Relaxed crystal structures

YZn3N3 (P63/mmc), relaxed in r2SCAN:
{"group": "P6_3/mmc", "cell": {"a": 3.4, "c": 17.219}, "sites": [["Y", "2a", 0, 0, 0], ["Zn", "2c", "1/3", "2/3", 0.25], ["Zn", "4f", "1/3", "2/3", 0.6329], ["N", "4f", "1/3", "2/3", 0.0803], ["N", "2d", "1/3", "2/3", 0.75]]}

YZnON (P3m1), relaxed in r2SCAN:
{"group": "P3m1", "cell": {"a": 3.413, "c": 5.299}, "sites": [["Y", "1a", 0, 0, 0], ["N", "1b", "1/3", "2/3", 0.2633], ["Zn", "1c", "2/3", "1/3", 0.4273], ["O", "1c", "2/3", "1/3", 0.7943]]}

LiYZnN2 (P3m1), relaxed in r2SCAN:
{"group": "P3m1", "cell": {"a": 3.46, "c": 5.588}, "sites": [["Y", "1a", 0, 0, 0], ["N", "1b", "1/3", "2/3", 0.262], ["Zn", "1c", "2/3", "1/3", 0.4043], ["Li", "1b", "1/3", "2/3", 0.6412], ["N", "1c", "2/3", "1/3", 0.7694]]}

YZnAlC2 (P3m1), relaxed in r2SCAN:
{"group": "P3m1", "cell": {"a": 3.526, "c": 5.976}, "sites": [["Y", "1a", 0, 0, 0], ["C", "1b", "1/3", "2/3", 0.2484], ["Zn", "1c", "2/3", "1/3", 0.3436], ["Al", "1b", "1/3", "2/3", 0.6089], ["C", "1c", "2/3", "1/3", 0.7179]]}

YMg2ZnN3 (P63/mmc), relaxed in r2SCAN:
{"group": "P6_3/mmc", "cell": {"a": 3.409, "c": 17.932}, "sites": [["Y", "2a", 0, 0, 0], ["Zn", "2c", "1/3", "2/3", 0.25], ["Mg", "4f", "1/3", "2/3", 0.6334], ["N", "4f", "1/3", "2/3", 0.0791], ["N", "2d", "1/3", "2/3", 0.75]]}
